Relaxed structures: R-3c InF3(01-12) on F-43m ZnSe(110)

3 cells of InF3(01-12) on 4 of ZnSe(110), with [01-1-1] along [001]; the film is strained by +4.7% and −1.8% in the plane and +0.9% along its normal. The learned potential PET-MAD placed the film on the substrate, for up to three pairs of terminations. DFT then relaxed up to 6 Å on each side of the interface, with the rest of the substrate held and the rest of the film rigid, and the same atoms of each slab alone.

The interface (90 F, 30 In, 40 Se and 40 Zn atoms), relaxed in r2SCAN+rVV10:
200
Lattice="0 5.6447 0 -15.9657 0 0 0 0 51.84" pbc="T T F"
Se -11.977 4.357 6.818
Se -7.986 4.357 6.818
Se -3.995 4.357 6.818
Se -0.003 4.357 6.818
Zn -13.975 3.236 7.451
Zn -9.983 3.236 7.451
Zn -5.992 3.236 7.451
Zn -2 3.236 7.451
Zn -11.973 5.633 8.887
Zn -7.982 5.633 8.887
Zn -3.991 5.633 8.887
Zn 0.001 5.633 8.887
Se -13.971 1.408 8.989
Se -9.979 1.408 8.989
Se -5.988 1.408 8.989
Se -1.996 1.408 8.989
Se -11.974 4.252 10.943
Se -7.982 4.252 10.943
Se -3.991 4.252 10.943
Se 0 4.252 10.943
Zn -13.969 2.833 10.987
Zn -9.977 2.833 10.987
Zn -5.986 2.833 10.987
Zn -1.994 2.833 10.987
Zn -11.974 0 12.957
Zn -7.983 0 12.957
Zn -3.991 0 12.957
Zn 0 0 12.957
Se -13.97 1.411 12.957
Se -9.979 1.411 12.957
Se -5.987 1.411 12.957
Se -1.996 1.411 12.957
Zn -13.97 2.822 14.952
Zn -9.979 2.822 14.952
Zn -5.987 2.822 14.952
Zn -1.996 2.822 14.952
Se -11.974 4.234 14.952
Se -7.983 4.234 14.952
Se -3.991 4.234 14.952
Se 0 4.234 14.952
Zn -11.974 0 16.948
Zn -7.983 0 16.948
Zn -3.991 0 16.948
Zn 0 0 16.948
Se -13.97 1.411 16.948
Se -9.979 1.411 16.948
Se -5.987 1.411 16.948
Se -1.996 1.411 16.948
Zn -13.97 2.822 18.944
Zn -9.979 2.822 18.944
Zn -5.987 2.822 18.944
Zn -1.996 2.822 18.944
Se -11.974 4.234 18.944
Se -7.983 4.234 18.944
Se -3.991 4.234 18.944
Se 0 4.234 18.944
Zn -3.942 0.036 20.89
Zn -8.022 0.059 20.861
Se -5.976 1.384 20.871
Zn -12 5.639 20.939
Zn -15.963 0.007 20.951
Se -13.978 1.444 21.022
Se -10.018 1.427 20.961
Se -1.974 1.467 21.02
Se -8.002 4.202 22.746
Zn -6.035 2.814 22.831
Se -11.945 4.191 22.917
Se -4.028 4.24 22.855
Zn -9.939 2.787 23.026
Se -0.007 4.272 22.985
Zn -13.979 2.857 23.092
Zn -2.016 2.906 23.081
Zn -4.161 0.365 24.415
Zn -7.746 0.05 24.573
Zn -11.882 0.069 24.796
Zn -0.188 0.143 24.923
Se -6.044 1.663 24.892
Se -9.789 1.319 25.012
Se -13.968 1.338 25.093
Se -2.212 1.538 25.156
F -7.147 4.401 25.941
F -1.091 4.356 25.962
F -12.227 4.314 26.118
F -5.003 0.432 27.333
F -4.521 3.393 27.264
F -15.95 0.703 27.413
F -14.96 3.579 27.427
F -9.836 3.656 27.401
F -10.883 0.734 27.669
In -3.408 1.702 27.726
In -9.055 1.753 27.671
In -14.137 1.708 27.765
In -6.26 4.478 27.795
In -0.774 4.489 27.983
In -11.62 4.493 28.071
F -7.912 0.085 28.16
F -7.259 2.709 28.159
F -2.505 5.57 28.341
F -1.763 2.746 28.436
F -12.47 2.686 28.521
F -13.354 5.568 28.484
F -4.171 1.927 29.678
F -14.903 1.968 29.715
F -9.54 1.97 29.705
F -5.565 4.691 29.732
F -10.683 4.716 29.875
F -0.02 4.775 29.856
F -12.494 1.116 31.13
F -7.158 1.133 31.13
F -1.843 1.122 31.135
F -13.202 3.941 31.106
F -2.566 3.947 31.105
F -7.907 3.954 31.125
In -14.195 2.194 31.655
In -8.873 2.194 31.657
In -3.55 2.194 31.652
In -11.528 5.018 31.719
In -6.211 5.016 31.68
In -0.885 5.018 31.71
F -15.153 0.443 32.241
F -9.831 0.443 32.241
F -4.509 0.443 32.241
F -15.887 3.264 32.241
F -10.565 3.264 32.241
F -5.243 3.264 32.241
F -13.436 2.505 33.581
F -8.114 2.505 33.581
F -2.792 2.505 33.581
F -12.282 5.326 33.581
F -6.96 5.326 33.581
F -1.638 5.326 33.581
F -15.896 1.751 34.926
F -10.574 1.751 34.926
F -5.252 1.751 34.926
F -15.147 4.572 34.928
F -9.825 4.572 34.928
F -4.503 4.572 34.928
In -14.189 2.81 35.492
In -8.867 2.81 35.492
In -3.545 2.81 35.492
In -11.528 5.635 35.49
In -6.207 5.635 35.49
In -0.885 5.635 35.49
F -13.226 1.056 36.061
F -7.904 1.056 36.061
F -2.582 1.056 36.061
F -12.492 3.879 36.061
F -7.17 3.879 36.061
F -1.848 3.879 36.061
F -10.775 0.297 37.401
F -5.453 0.297 37.401
F -0.131 0.297 37.401
F -14.943 3.118 37.401
F -9.621 3.118 37.401
F -4.299 3.118 37.401
F -12.486 2.364 38.748
F -7.164 2.364 38.748
F -1.842 2.364 38.748
F -13.235 5.188 38.746
F -7.913 5.188 38.746
F -2.591 5.188 38.746
In -11.528 0.602 39.312
In -6.206 0.602 39.312
In -0.884 0.602 39.312
In -14.189 3.427 39.309
In -8.867 3.427 39.309
In -3.546 3.427 39.309
F -15.153 1.677 39.878
F -9.831 1.677 39.878
F -4.509 1.677 39.878
F -15.871 4.5 39.878
F -10.55 4.5 39.878
F -5.228 4.5 39.878
F -13.33 3.674 41.166
F -8.008 3.674 41.166
F -2.687 3.674 41.166
F -12.218 0.863 41.28
F -6.896 0.863 41.28
F -1.574 0.863 41.28
F -15.94 2.925 42.605
F -10.618 2.925 42.605
F -5.296 2.925 42.605
F -15.21 5.613 42.587
F -9.888 5.613 42.587
F -4.566 5.613 42.587
In -14.194 3.908 43.013
In -8.872 3.908 43.013
In -3.55 3.908 43.013
In -11.556 1.116 43.258
In -6.235 1.116 43.258
In -0.913 1.116 43.258
F -13.316 2.211 43.691
F -7.994 2.211 43.691
F -2.672 2.211 43.691
F -12.654 5.013 43.761
F -7.332 5.013 43.761
F -2.01 5.013 43.761
F -10.69 1.304 44.993
F -5.368 1.304 44.993
F -0.046 1.304 44.993

The strained slab of R-3c InF3(01-12) alone (90 F and 30 In atoms), relaxed in r2SCAN+rVV10:
120
Lattice="0 5.6447 0 -15.9657 0 0 0 0 32" pbc="T T F"
F -7.512 0.318 6.789
F -12.799 2.934 6.819
F -2.157 3.316 6.801
F -10.057 2.868 7.312
F -4.776 3.603 7.427
F -10.255 0.03 7.49
F -15.557 0.424 7.467
F -15.358 3.245 7.534
F -4.949 0.782 7.592
F -2.301 0.398 8.004
In -8.786 1.429 8.074
In -14.034 1.753 8.104
In -3.43 2.149 8.086
F -7.399 3.04 8.066
In -11.528 4.11 8.097
In -0.911 4.51 8.079
In -6.274 4.847 8.098
F -12.968 5.617 8.068
F -12.503 2.671 9.246
F -1.986 3.119 9.243
F -7.782 0.06 9.264
F -9.546 2.036 9.928
F -14.937 1.866 9.975
F -4.296 1.957 9.972
F -5.414 4.705 9.986
F -10.849 4.763 9.963
F -0.14 4.888 9.973
F -1.871 1.134 11.335
F -12.509 1.113 11.388
F -13.297 4.012 11.431
F -7.897 3.954 11.369
F -7.101 1.208 11.48
F -2.669 4.05 11.527
In -14.2 2.202 11.903
In -8.87 2.199 11.908
In -3.556 2.21 11.907
In -11.536 5.011 11.915
In -6.2 5.026 11.906
In -0.888 5.03 11.914
F -15.159 0.451 12.471
F -9.837 0.451 12.471
F -4.515 0.451 12.471
F -15.893 3.272 12.471
F -10.572 3.272 12.471
F -5.25 3.272 12.471
F -13.442 2.513 13.81
F -8.12 2.513 13.81
F -2.798 2.513 13.81
F -12.288 5.335 13.811
F -6.966 5.335 13.811
F -1.644 5.335 13.811
F -15.902 1.759 15.156
F -10.58 1.759 15.156
F -5.258 1.759 15.156
F -15.153 4.58 15.158
F -9.832 4.58 15.158
F -4.51 4.58 15.158
In -14.195 2.819 15.722
In -8.874 2.819 15.722
In -3.552 2.819 15.722
In -11.535 5.644 15.72
In -6.213 5.644 15.72
In -0.891 5.644 15.72
F -13.232 1.064 16.291
F -7.91 1.064 16.291
F -2.589 1.064 16.291
F -12.498 3.887 16.291
F -7.176 3.887 16.291
F -1.855 3.887 16.291
F -10.781 0.305 17.631
F -5.459 0.305 17.631
F -0.138 0.305 17.631
F -14.949 3.126 17.631
F -9.627 3.126 17.631
F -4.305 3.126 17.631
F -12.492 2.372 18.977
F -7.171 2.372 18.977
F -1.849 2.372 18.977
F -13.241 5.196 18.976
F -7.919 5.196 18.976
F -2.597 5.196 18.976
In -11.534 0.61 19.542
In -6.213 0.61 19.542
In -0.891 0.61 19.542
In -14.196 3.435 19.539
In -8.874 3.435 19.539
In -3.552 3.435 19.539
F -15.16 1.685 20.108
F -9.838 1.685 20.108
F -4.516 1.685 20.108
F -15.878 4.508 20.108
F -10.556 4.508 20.108
F -5.234 4.508 20.108
F -13.337 3.682 21.396
F -8.015 3.682 21.396
F -2.693 3.682 21.396
F -12.224 0.871 21.51
F -6.902 0.871 21.51
F -1.581 0.871 21.51
F -15.946 2.933 22.835
F -10.624 2.933 22.835
F -5.302 2.933 22.835
F -15.216 5.622 22.816
F -9.894 5.622 22.816
F -4.572 5.622 22.816
In -14.2 3.916 23.243
In -8.879 3.916 23.243
In -3.557 3.916 23.243
In -11.563 1.124 23.488
In -6.241 1.124 23.488
In -0.919 1.124 23.488
F -13.322 2.219 23.921
F -8 2.219 23.921
F -2.678 2.219 23.921
F -12.66 5.021 23.991
F -7.338 5.021 23.991
F -2.016 5.021 23.991
F -10.696 1.312 25.223
F -5.374 1.312 25.223
F -0.052 1.312 25.223
